Relaxed crystal structures

Ac2ZrSe5 (Pnma), relaxed in r2SCAN:
{"group": "Pnma", "cell": {"a": 12.271, "b": 8.819, "c": 7.925}, "sites": [["Ac", "8d", 0.1705, -0.0018, 0.0658], ["Zr", "4c", 0.4904, 0.25, 0.0732], ["Se", "4c", 0.2056, 0.25, 0.3492], ["Se", "4c", 0.3085, 0.25, 0.8677], ["Se", "4c", 0.4936, 0.25, 0.4367], ["Se", "8d", 0.0684, 0.034, 0.6776]]}

Y2ZrSe5 (Pnma), relaxed in r2SCAN:
{"group": "Pnma", "cell": {"a": 12.206, "b": 8.076, "c": 7.617}, "sites": [["Y", "8d", 0.1802, 0.004, 0.0193], ["Zr", "4c", 0.4953, 0.25, 0.0793], ["Se", "4c", 0.2081, 0.25, 0.3076], ["Se", "4c", 0.3206, 0.25, 0.8284], ["Se", "4c", 0.4972, 0.25, 0.4495], ["Se", "8d", 0.0961, 0.0371, 0.6596]]}

Ac2HfTe5 (Pnma), relaxed in r2SCAN:
{"group": "Pnma", "cell": {"a": 13.138, "b": 9.431, "c": 8.482}, "sites": [["Ac", "8d", 0.1699, 0.0003, 0.0687], ["Hf", "4c", 0.4912, 0.25, 0.0737], ["Te", "4c", 0.2065, 0.25, 0.3526], ["Te", "4c", 0.3086, 0.25, 0.8686], ["Te", "4c", 0.4914, 0.25, 0.4348], ["Te", "8d", 0.0658, 0.0366, 0.6782]]}

La2HfSe5 (Pbam), relaxed in r2SCAN:
{"group": "Pbam", "cell": {"a": 12.01, "b": 8.477, "c": 4.084}, "sites": [["La", "4h", 0.3236, 0.046, 0.5], ["Hf", "2a", 0, 0, 0], ["Se", "2c", 0, 0.5, 0], ["Se", "4h", 0.0811, 0.1726, 0.5], ["Se", "4g", 0.3067, 0.3388, 0]]}
